Relaxed surfaces of Th3P2Te (P63/mmc)

Miller indices refer to the conventional cell with roughly a = 4.1 Å, c = 22.0 Å. A slab's termination, or an adsorbate's site, needn't be the most stable one. Unless it was free, the lattice is the bulk crystal's, which may come from another functional.

A (0001) slab (4 P, 2 Te and 6 Th atoms), relaxed in r2SCAN with the first 6 atoms held:
12
Lattice="4.1624 0 0 -2.0812 3.6048 0 0 0 35.3257" pbc="T T F"
P 0 2.403 12.769
Th 2.081 1.202 14.347
Te 0 0 16.557
Th 2.081 1.202 18.768
P 0 2.403 20.346
Th 0 0 22.037
Th 0 2.403 7.846
P 2.081 1.202 9.379
Th 0 0 11.075
P 2.081 1.202 23.762
Th 0 2.403 25.452
Te 0 0 27.418

A (0001) slab (8 P, 4 Te and 12 Th atoms), relaxed in r2SCAN:
24
Lattice="4.1624 0 0 0 7.2095 0 0 0 37.5365" pbc="T T F"
Te 0 7.166 7.949
Th 2.081 1.211 9.978
Th 0 4.813 10.036
P 0 2.39 11.601
P 2.081 6.035 11.569
Th 0 0.002 13.301
Th 2.081 3.607 13.289
P 2.081 1.206 14.982
P 0 4.809 14.98
Th 2.081 5.996 16.55
Th 0 2.418 16.555
Te 0 0.001 18.76
Te 2.081 3.606 18.776
Th 0 2.392 20.987
Th 2.081 6.023 20.982
P 2.081 1.204 22.557
P 0 4.81 22.555
Th 0 0.002 24.248
Th 2.081 3.607 24.236
P 2.081 5.995 25.935
P 0 2.43 25.968
Th 2.081 1.208 27.501
Th 0 4.816 27.559
Te 2.081 3.561 29.587

A (10-10) slab (12 P, 6 Te and 18 Th atoms), relaxed in r2SCAN with the first 20 atoms held:
36
Lattice="4.1624 0 0 0 21.9165 0 0 0 30.039" pbc="T T F"
Th 0 3.268 12.616
Th 0 7.69 12.616
P 0 12.649 12.616
P 0 20.226 12.616
P 2.081 1.691 13.818
P 2.081 9.267 13.818
Th 2.081 14.227 13.818
Th 2.081 18.648 13.818
Th 0 0 15.02
Te 0 5.479 15.02
Th 0 10.958 15.02
Te 0 16.437 15.02
Th 2.081 3.268 16.221
Th 2.081 7.69 16.221
P 2.081 12.649 16.221
P 2.081 20.226 16.221
P 0 1.691 17.423
P 0 9.267 17.423
Th 0 14.227 17.423
Th 0 18.648 17.423
Te 0 5.479 7.936
Th 2.081 3.377 9.315
Th 2.081 7.581 9.315
P 0 1.588 10.117
P 0 9.37 10.117
Th 2.081 0.113 11.534
Th 2.081 10.845 11.534
Te 2.081 5.479 11.563
Th 2.081 11.072 18.505
Te 2.081 16.437 18.476
Th 2.081 21.803 18.505
P 0 12.547 19.922
P 0 20.328 19.922
Th 2.081 14.336 20.724
Th 2.081 18.539 20.724
Te 0 16.437 22.103

A (10-12) slab (12 P, 6 Te and 18 Th atoms), relaxed in r2SCAN:
36
Lattice="4.1624 0 0 0 23.0719 0 0 0 29.0767" pbc="T T F"
Th 2.081 6.737 8.304
Te 2.081 3.796 9.265
P 0 8.223 9.432
Th 0 1.487 10.249
P 2.081 22.66 10.413
Th 0 5.708 11.132
Th 2.081 9.076 11.242
Th 0 20.846 11.281
P 2.081 18.789 11.62
Th 0 17.007 12.475
P 0 10.526 12.679
Te 2.081 14.588 12.678
P 2.081 6.792 12.93
Te 0 2.999 12.97
Th 2.081 0.501 13.314
P 0 21.662 13.944
Th 2.081 11.645 14.24
Th 0 8.157 14.538
Th 2.081 19.693 14.538
Th 2.081 4.668 14.837
P 0 17.724 15.133
Th 2.081 15.812 15.763
P 2.081 9.522 16.147
Te 0 13.315 16.107
Te 2.081 1.725 16.399
P 0 5.787 16.398
Th 0 22.378 16.602
P 2.081 20.596 17.457
Th 2.081 7.238 17.835
Th 0 18.539 17.796
Th 0 10.605 17.945
P 2.081 16.726 18.664
Th 0 14.827 18.828
P 0 8.091 19.644
Te 2.081 12.518 19.812
Th 2.081 9.576 20.773

A (10-11) slab (12 P, 6 Te and 18 Th atoms), relaxed in r2SCAN with the first 21 atoms held:
36
Lattice="4.1624 0 0 2.0812 22.211 0 0 0 30.0819" pbc="T T F"
Th 4.162 2.445 12.194
Th 2.081 10.228 12.256
Th 4.162 18.011 12.319
Th 4.162 6.808 12.911
P 2.081 0.693 13.123
Te 2.081 15.634 13.145
P 4.162 11.701 13.716
Th 2.081 21.041 14.035
P 2.081 8.17 14.353
Te 4.162 4.236 14.924
P 4.162 19.178 14.946
Th 2.081 13.063 15.158
Th 2.081 1.86 15.751
Th 4.162 9.643 15.813
Th 2.081 17.426 15.876
Th 2.081 6.223 16.468
P 4.162 0.108 16.68
Te 4.162 15.049 16.702
P 2.081 11.116 17.273
Th 4.162 20.456 17.592
P 4.162 7.585 17.91
Te 4.162 5.383 7.955
Th 2.081 3.08 8.962
P 4.162 1.184 9.459
Th 2.081 7.252 9.652
Th 4.162 21.697 10.61
P 4.162 8.92 10.7
P 2.081 19.679 11.264
Te 2.081 4.799 11.515
P 2.081 18.775 18.662
Th 4.162 12.543 18.822
Th 4.162 16.927 19.145
Th 2.081 9.138 19.234
Te 2.081 14.732 20.395
P 4.162 10.295 20.868
Th 2.081 11.949 21.76
